Relaxed surfaces of ScPtAl (Cmcm)

Miller indices refer to the conventional cell with roughly a = 4.1 Å, b = 9.8 Å, c = 5.3 Å. A slab's termination, or an adsorbate's site, needn't be the most stable one. Unless it was free, the lattice is the bulk crystal's, which may come from another functional.

A (130) slab (10 Al, 10 Pt and 10 Sc atoms), relaxed in r2SCAN+rVV10:
30
Lattice="5.252 0 0 0 7.8626 0 0 0 26.0936" pbc="T T F"
Pt 1.313 4.696 7.659
Sc 1.313 1.874 7.789
Al 2.631 6.894 7.888
Al 5.247 6.894 7.888
Sc 3.939 4 8.336
Pt 3.939 1.181 8.52
Pt 1.313 0.018 9.972
Sc 1.313 5.069 10.193
Al 2.629 2.204 10.516
Al 5.249 2.204 10.516
Sc 3.939 7.207 10.817
Pt 3.939 4.4 11.083
Pt 1.313 3.319 12.486
Sc 1.313 0.506 12.741
Al 0 5.499 13.047
Al 2.626 5.499 13.047
Sc 3.939 2.629 13.353
Pt 3.939 7.679 13.607
Pt 1.313 6.598 15.011
Sc 1.313 3.791 15.277
Al 0.003 0.931 15.577
Al 2.623 0.931 15.577
Sc 3.939 5.929 15.901
Pt 3.939 3.118 16.121
Pt 1.313 1.954 17.574
Sc 1.313 6.998 17.757
Al 0.005 4.104 18.205
Al 2.621 4.104 18.205
Sc 3.939 1.261 18.305
Pt 3.939 6.302 18.435
